Relaxed structures from a DFT study of a Ga dangling bond (backed by two Sb and one O) near the interface of Al2O3 on Ga-terminated GaSb(001)

They can include metastable forms and reference structures, such as a clean host or a free molecule. Learned potentials proposed many of the starting structures, and made any amorphous part.

A reaction's end (Al62Ga48HO104Sb40, net moment 1 μB), relaxed in HSE06:
255
Lattice="12.2634 0 0 0 12.2634 0 -0.6517 0.1208 28.6474" pbc="T T T"
Ga 0.956 2.998 0.032
O 9.085 8.469 0.017
Ga 2.764 6.545 0.323
Ga 5.935 2.762 0.353
Ga 0.238 8.5 0.357
Ga 7.255 9.12 0.386
Ga 8.481 6.593 0.491
H 7.165 7.525 1.086
Sb 10.746 1.853 1.401
Sb 4.572 7.953 1.665
Sb 4.231 1.356 1.754
Sb 7.437 4.464 1.809
Sb 1.363 10.557 1.754
Sb 7.971 11.119 1.787
Sb 1.637 4.7 1.89
Sb 10.665 7.371 1.921
Ga 11.957 12.215 3.059
Ga 9.179 3.058 3.239
Ga 5.813 6.147 3.205
Ga 6.005 12.148 3.217
Ga 2.998 9.176 3.347
Ga 9.152 9.207 3.279
Ga 3.026 3.022 3.413
Ga 12.18 5.976 3.491
Sb 1.303 1.465 4.725
Sb 7.56 1.5 4.719
Sb 7.519 7.618 4.732
Sb 10.632 10.733 4.834
Sb 4.515 4.597 4.9
Sb 1.476 7.629 4.864
Sb 4.497 10.712 4.873
Sb 10.598 4.496 4.952
Ga 6.101 3.035 6.311
Ga 9.039 6.143 6.344
Ga -0.06 9.207 6.322
Ga 2.913 12.26 6.312
Ga 9.057 12.259 6.323
Ga -0.118 2.957 6.433
Ga 2.958 6.098 6.419
Ga 6.039 9.131 6.368
Sb 4.496 1.54 7.81
Sb 10.652 7.675 7.82
Sb 1.42 4.562 7.926
Sb 7.56 4.56 7.893
Sb 1.425 10.714 7.895
Sb 7.566 10.716 7.883
Sb 10.572 1.466 7.955
Sb 4.488 7.61 7.951
Ga 3.007 3.037 9.408
Ga -0.124 6.148 9.408
Ga 2.903 9.146 9.44
Ga 9.166 9.206 9.366
Ga 6.014 12.284 9.372
Ga 9.07 3.064 9.473
Ga 5.996 6.015 9.452
Ga -0.101 12.226 9.452
Sb 7.655 7.579 10.784
Sb 4.448 10.749 10.844
Sb 1.452 1.537 10.929
Sb 7.493 1.559 11.015
Sb 10.632 4.626 10.956
Sb 10.657 10.698 11.011
Sb 4.493 4.48 11.063
Sb 1.363 7.636 11.056
Ga 6.096 9.165 12.107
Ga -0.025 3.141 12.442
Ga 2.911 6.025 12.532
Ga 9.079 6.135 12.487
Ga 2.982 12.28 12.456
Ga 9.126 12.313 12.45
Ga -0.143 9.196 12.671
Ga 5.97 2.969 12.759
Sb 4.71 7.601 13.655
Sb 7.467 10.688 13.708
Sb 10.687 1.629 13.946
Sb 7.639 4.641 14.135
Sb 1.473 10.828 14.084
Sb 1.423 4.525 14.199
Sb 10.42 7.699 14.198
Sb 4.327 1.388 14.273
Ga 3.431 9.329 15.084
Ga 5.726 11.678 15.398
Ga 0.081 0.362 15.543
Ga 11.846 5.928 15.527
Ga 8.47 9.077 15.493
Ga 9.485 3.345 15.581
Ga 6.283 6.461 15.56
Ga 2.453 2.567 16.012
O 2.39 7.926 16.017
O 4.841 10.117 16.099
O 6.947 8.184 16.245
O 5.978 2.92 16.325
O 10.784 4.585 16.324
O 4.399 5.614 16.29
O -0.344 9.461 16.385
O 6.981 0.087 16.634
O 1.15 1.378 16.657
Al 0.879 8.36 16.837
O 9.04 10.284 16.913
O 8.763 2.342 16.977
Al 3.396 6.829 17.009
Al 7.064 1.81 17.106
Al 5.377 4.333 17.081
O 11.318 12.182 17.086
O 0.337 6.714 17.171
Al 10.795 10.507 17.172
O 6.66 5.547 17.32
Al 5.786 8.994 17.396
O 4.251 8.18 17.839
O 11.254 2.485 17.891
Al 11.494 4.178 17.894
Al 7.85 11.244 17.925
O 6.212 10.527 18.261
Al 0.097 1.016 18.368
O 1.582 8.949 18.379
Al 9.722 1.735 18.487
O 0.944 4.291 18.472
O 9.057 6.873 18.518
O 4.467 3.814 18.557
O 2.726 6.226 18.568
Al 7.435 6.417 18.621
O 8.516 0.368 18.746
O 6.411 1.872 18.757
O 1.113 11.746 18.839
O 4.049 0.469 18.904
Al 0.786 6.084 18.854
O 6.547 7.952 18.886
O 11.129 10.137 18.877
O 11.233 5.461 19.068
Al 3.186 8.717 19.13
Al 4.741 2.111 19.164
Al 0.593 10.158 19.199
O 1.514 1.764 19.414
Al 3.656 5.035 19.544
Al 5.139 11.311 19.485
Al 2.453 0.246 19.701
O 8.816 2.712 19.692
O 8.34 10.099 19.658
O 3.574 10.359 19.671
O 10.985 1.064 19.76
Al 10.177 6.636 19.762
Al 1.142 3.36 19.968
Al 7.604 1.308 20.104
O 7.376 5.404 20.123
Al 9.973 9.898 20.14
Al 7.026 9.017 20.169
O 0.758 6.994 20.33
O 2.581 4.185 20.642
O 10.166 8.239 20.587
O 6.089 0.189 20.669
O 4.726 5.918 20.659
O 4.181 2.212 20.839
O 5.768 10.06 20.774
O 3.255 8.254 20.904
O 0.815 9.733 20.852
Al 8.038 3.881 20.961
O -0.081 3.557 21.2
Al 10.292 1.814 21.259
O 6.883 2.591 21.268
O 2.644 11.802 21.397
O 8.84 0.701 21.45
Al 6.441 6.127 21.541
O 10.369 6.068 21.553
Al 3.343 10.107 21.577
O 7.139 7.888 21.657
Al 1.311 7.982 21.656
O 10.505 10.603 21.729
Al 5.508 1.826 21.942
O 9.553 3.454 21.852
Al 3.813 6.838 21.874
Al 10.924 4.491 21.989
Al 3.042 3.121 22.052
Al 6.172 11.282 22.07
O 1.766 1.863 22.225
Al 10.51 7.69 22.205
Al -0.073 10.186 22.299
O 7.302 4.884 22.477
Al 9.201 11.617 22.463
O 7.773 10.524 22.57
O 11.364 1.588 22.714
O 2.28 6.642 22.695
O -0.228 8.391 22.697
Al 1.972 0.277 22.838
O 2.16 9.348 22.83
O 4.636 10.623 22.847
O 5.162 6.54 22.981
O 6.132 0.614 23.117
Al 0.442 2.858 23.067
Al 7.682 8.806 23.126
O 4.487 2.822 23.154
O 1.964 3.964 23.275
O 0.501 11.576 23.287
O 9.28 8.003 23.452
O 11.607 4.292 23.572
O 9.867 12.136 23.969
O 3.276 0.464 24.079
Al 7.798 4.412 24.056
Al 2.068 5.505 24.1
Al 11.591 0.48 24.164
Al 4.231 11.258 24.424
Al 1.93 9.111 24.54
Al 6.928 1.272 24.578
Al 3.986 2.031 24.629
O 8.045 2.714 24.602
O 9.166 5.335 24.611
Al 5.079 5.893 24.611
O 6.905 9.017 24.676
O 0.513 1.804 24.759
Al 9.486 7.006 24.955
O 6.442 4.907 25.144
O 3.568 5.14 25.056
Al 11.338 4.968 25.181
O 2.983 10.325 25.192
O 7.624 12.097 25.199
O 0.804 5.598 25.311
O 2.31 7.571 25.305
O 0.388 9.119 25.416
O 5.44 1.611 25.532
O 11.074 6.777 25.572
Al 9.404 12.005 25.729
O 5.141 7.227 25.752
Al 7.006 10.468 25.815
O 5.353 11.295 25.793
O 11.286 11.814 25.811
O 2.996 2.648 25.895
Al 0.513 7.29 26.042
Al 9.167 2.947 26.111
O 10.72 3.694 26.197
O 8.614 7.829 26.167
Al 1.292 2.322 26.27
Al 6.768 7.8 26.303
Al -0.145 10.441 26.502
O 8.753 10.517 26.468
Al 3.581 7.483 26.57
O 9.19 1.265 26.701
Al 3.176 4.362 26.735
Al 5.166 0.467 26.917
Al 6.555 4.647 26.96
Al 3.009 10.481 26.968
O 6.428 9.308 27.16
O 7.881 3.482 27.251
O 1.415 3.841 27.253
Al 9.284 9.081 27.263
O 1.332 10.951 27.304
O 4.924 3.989 27.438
O 6.968 6.315 27.437
O 3.105 6.034 27.494
O 3.471 8.928 27.474
O 10.997 9.455 27.51
O 3.623 12.08 27.535
O 0.861 1.468 27.802
O 0.679 7.46 27.88
O 6.23 1.285 28.101
Ga 8.102 1.667 28.257
Ga 1.866 12.366 28.64
